Relaxed crystal structures

Pb4BiO4(PO4) (P-1), relaxed in HSE06+D3:
{"group": "P-1", "cell": {"a": 6.245, "b": 7.221, "c": 10.696, "alpha": 99.5, "beta": 106.62, "gamma": 90.07}, "sites": [["Pb", "2i", 0.2241, 0.0546, 0.198], ["Pb", "2i", 0.2268, 0.5435, 0.1959], ["Pb", "2i", 0.2646, 0.3814, 0.5254], ["Pb", "2i", 0.2655, 0.8782, 0.5258], ["Bi", "2i", 0.3177, 0.726, 0.9025], ["P", "2i", 0.2493, 0.2035, 0.8102], ["O", "2i", -0.0057, 0.8168, 0.2781], ["O", "2i", 0.0102, 0.3078, 0.2301], ["O", "2i", 0.2892, 0.0531, 0.9005], ["O", "2i", 0.293, 0.398, 0.9007], ["O", "2i", 0.3503, 0.1044, 0.4169], ["O", "2i", 0.3603, 0.6023, 0.4126], ["O", "2i", 0.4102, 0.1815, 0.7243], ["O", "2i", 0.4945, 0.693, 0.7663]]}

Bi2O3 (P31c), relaxed in HSE06+D3:
{"group": "P31c", "cell": {"a": 7.631, "c": 5.941}, "sites": [["Bi", "2b", "1/3", "2/3", 0.3], ["Bi", "6c", 0.8486, 0.1967, 0.3111], ["O", "6c", 0.1187, 0.8685, 0.1925], ["O", "6c", 0.4993, 0.5762, 0.5064]]}

BiGaO3 (Cm), relaxed in HSE06+D3:
{"group": "Cm", "cell": {"a": 5.207, "b": 5.185, "c": 4.666, "beta": 87.56}, "sites": [["Bi", "2a", 0, 0, 0], ["Ga", "2a", 0.5453, 0, 0.5602], ["O", "2a", 0.5722, 0, 0.1708], ["O", "4b", 0.2983, 0.2529, 0.6975]]}

BiAlO3 (R3m), relaxed in HSE06+D3:
{"group": "R3m", "cell": {"a": 5.309, "c": 6.63}, "sites": [["Bi", "3a", 0, 0, 0], ["Al", "3a", 0, 0, 0.4442], ["O", "9b", 0.1609, 0.8391, 0.2527]]}

BiBO3 (R-3c), relaxed in HSE06+D3:
{"group": "R-3c", "cell": {"a": 5.09, "c": 17.101}, "sites": [["Bi", "6b", 0, 0, 0], ["B", "6a", 0, 0, 0.25], ["O", "18e", 0.2699, 0, 0.25]]}

BiBO3 (R3m), relaxed in HSE06+D3:
{"group": "R3m", "cell": {"a": 5.128, "c": 7.927}, "sites": [["Bi", "3a", 0, 0, 0], ["B", "3a", 0, 0, 0.5051], ["O", "9b", 0.1797, 0.8203, 0.185]]}

BiBO3 (P6322), relaxed in HSE06+D3:
{"group": "P6_322", "cell": {"a": 5.047, "c": 5.827}, "sites": [["Bi", "2c", "1/3", "2/3", 0.25], ["B", "2a", 0, 0, 0], ["O", "6g", 0.272, 0, 0]]}

BiBO3 (P2/c), relaxed in HSE06+D3:
{"group": "P2/c", "cell": {"a": 4.408, "b": 4.819, "c": 6.196, "beta": 105.57}, "sites": [["Bi", "2e", 0, 0.2229, 0.25], ["B", "2f", 0.5, 0.7148, 0.25], ["O", "2f", 0.5, 0.4342, 0.25], ["O", "4g", 0.2365, 0.1411, 0.632]]}

NaBiO2 (Cc), relaxed in HSE06+D3:
{"group": "Cc", "cell": {"a": 10.689, "b": 5.205, "c": 4.699, "beta": 116.35}, "sites": [["Bi", "4a", 0, 0.2467, 0], ["Na", "4a", 0.2427, 0.2492, 0.74], ["O", "4a", -0.0097, 0.1585, 0.4564], ["O", "4a", 0.2129, 0.2545, 0.2111]]}

NaBiO2 (Pm), relaxed in HSE06+D3:
{"group": "Pm", "cell": {"a": 3.512, "b": 3.435, "c": 4.83, "beta": 90.88}, "sites": [["Bi", "1a", 0, 0, 0], ["Na", "1b", 0.4898, 0.5, 0.4838], ["O", "1b", 0.4085, 0.5, 0.9853], ["O", "1a", -0.002, 0, 0.4206]]}

BiGaO3 (Pc), relaxed in HSE06+D3:
{"group": "Pc", "cell": {"a": 4.655, "b": 5.196, "c": 5.211, "beta": 87.66}, "sites": [["Bi", "2a", 0, 0.263, 0], ["Ga", "2a", 0.5578, 0.2469, 0.545], ["O", "2a", 0.1685, 0.2803, 0.5712], ["O", "2a", 0.7027, 0.4884, 0.289], ["O", "2a", 0.6816, 0.9797, 0.3125]]}

BiGaO3 (R3c), relaxed in HSE06+D3:
{"group": "R3c", "cell": {"a": 5.477, "c": 13.548}, "sites": [["Bi", "6a", 0, 0, 0], ["Ga", "6a", 0, 0, 0.2239], ["O", "18b", 0.5684, 0.018, 0.956]]}

BiInO3 (Pnma), relaxed in HSE06+D3:
{"group": "Pnma", "cell": {"a": 5.992, "b": 8.025, "c": 5.536}, "sites": [["Bi", "4c", 0.0435, 0.25, 0.4873], ["In", "4a", 0, 0, 0], ["O", "4c", 0.4552, 0.25, 0.6348], ["O", "8d", 0.1831, 0.5575, 0.6681]]}

BiInO3 (Pna21), relaxed in HSE06+D3:
{"group": "Pna2_1", "cell": {"a": 5.936, "b": 5.552, "c": 8.284}, "sites": [["Bi", "4a", 0.0626, 0.0023, 0.322], ["In", "4a", -0.0024, 0.4991, 0.0449], ["O", "4a", 0.4554, 0.1155, 0.2868], ["O", "4a", 0.333, 0.6598, 0.0522], ["O", "4a", 0.2983, 0.6926, 0.467]]}

Bi2WO6 (Pca21), relaxed in HSE06+D3:
{"group": "Pca2_1", "cell": {"a": 5.401, "b": 16.343, "c": 5.406}, "sites": [["Bi", "4a", 0.5216, 0.4227, 0.9761], ["Bi", "4a", 0.4805, 0.0772, 0.9855], ["W", "4a", 0.0058, 0.2497, 0.003], ["O", "4a", 0.0613, 0.1406, 0.0814], ["O", "4a", 0.2604, 0.9996, 0.2668], ["O", "4a", 0.2388, 0.4999, 0.2556], ["O", "4a", 0.7029, 0.2324, 0.2529], ["O", "4a", 0.2137, 0.2669, 0.3339], ["O", "4a", 0.5693, 0.3584, 0.5663]]}
